Relaxed surfaces of Zr3Ti5N8 (R-3m)

Miller indices refer to the conventional cell with roughly a = 6.2 Å, c = 15.1 Å. A slab's termination, or an adsorbate's site, needn't be the most stable one. Unless it was free, the lattice is the bulk crystal's, which may come from another functional.

A (01-12) slab (24 N, 15 Ti and 9 Zr atoms), relaxed in r2SCAN with the first 16 atoms held:
48
Lattice="6.1865 0 0 0 6.1939 0 0 0 26.0429" pbc="T T F"
Ti 0.007 0 11.927
Ti 3.101 0 11.927
N 1.589 1.513 11.877
Zr 0.007 3.097 11.927
Ti 3.101 3.097 11.927
N 1.589 4.681 11.877
N 4.612 1.513 11.977
N 4.612 4.681 11.977
N 3.175 0 14.065
N 6.127 0 14.116
Zr 1.558 1.548 14.116
Ti 4.651 1.548 14.116
N 3.175 3.097 14.115
Zr 1.558 4.645 14.116
Ti 4.651 4.645 14.116
N 6.127 3.097 14.166
N 1.513 1.584 7.544
N 4.674 1.58 7.494
N 1.513 4.61 7.544
N 4.674 4.614 7.494
Zr 3.088 0 7.571
Ti 0.03 0 7.73
Ti 0.023 3.097 7.707
Ti 3.04 3.097 7.731
N 0.074 0 9.744
N 3.024 0 9.725
N 0.075 3.097 9.688
N 3.019 3.097 9.742
Ti 1.551 1.541 9.767
Zr 4.638 1.547 9.766
Zr 4.638 4.647 9.766
Ti 1.551 4.653 9.767
Ti 0.013 0 16.271
Zr 3.114 0 16.279
N 1.526 1.587 16.346
N 4.693 1.585 16.296
Ti 0.007 3.097 16.278
Ti 3.118 3.097 16.27
N 1.526 4.606 16.346
N 4.693 4.609 16.296
Ti 1.556 1.567 18.311
Ti 1.556 4.627 18.311
Zr 4.67 1.554 18.429
Zr 4.67 4.64 18.429
N 0.089 0 18.509
N 0.092 3.097 18.521
N 3.042 3.097 18.508
N 3.044 0 18.57
